Relaxed surfaces of MgZnSnO4 (Imma)

Miller indices refer to the conventional cell with roughly a = 6.1 Å, b = 6.3 Å, c = 8.7 Å. A slab's termination, or an adsorbate's site, needn't be the most stable one. Unless it was free, the lattice is the bulk crystal's, which may come from another functional.

A (110) slab (8 Mg, 32 O, 8 Sn and 8 Zn atoms), relaxed in r2SCAN with the first 15 atoms held:
56
Lattice="8.5867 0 0 0 8.6473 0 0 0 22.9621" pbc="T T F"
Zn 5.536 1.154 6.713
O 6.658 8.443 6.751
O 2.066 0.154 6.895
O 0.016 2.013 6.906
O 6.245 4.377 6.861
O 4.418 6.453 6.943
O 2.357 4.137 7.047
Mg 6.422 6.415 7.021
Sn 0.096 0.031 7.064
Mg 2.028 2.184 7.068
O 4.18 2.261 7.058
Sn 4.273 4.48 7.094
O 8.467 6.655 7.073
Zn 7.418 3.19 7.924
Zn 3.101 7.488 7.922
O 6.267 1.939 9.099
O 2.222 2.2 9.132
Mg 2.116 4.264 9.095
Sn 8.578 6.399 9.092
O 6.538 6.503 9.084
O 8.502 8.509 9.124
O 4.328 0.018 9.242
Sn 4.232 2.112 9.231
O 4.225 4.182 9.159
O 0.028 4.303 9.166
O 2.022 6.32 9.17
Mg 6.446 8.52 9.295
Zn 1.185 0.947 10.234
Zn 5.478 5.316 10.233
Sn 8.527 4.152 11.234
O 0.036 6.246 11.223
Mg 2.155 6.391 11.165
O 4.321 1.961 11.299
O 8.521 2.082 11.306
O 6.518 4.064 11.332
O 4.209 6.402 11.342
O 6.315 8.592 11.292
Mg 6.41 2 11.37
O 1.975 4.326 11.363
O 2.245 8.407 11.381
Sn 4.285 8.512 11.372
Zn 3.126 3.076 12.537
Zn 7.397 7.423 12.535
Sn 8.569 1.783 13.371
O 6.653 2.129 13.421
O 8.476 4.008 13.406
Mg 6.326 4.083 13.396
Sn 4.391 6.233 13.402
O 4.173 8.256 13.391
Mg 2.132 8.496 13.445
O 0.129 8.456 13.518
O 1.954 1.886 13.602
O 4.315 4.251 13.555
O 6.362 6.11 13.566
O 2.366 6.469 13.731
Zn 1.237 5.119 13.758
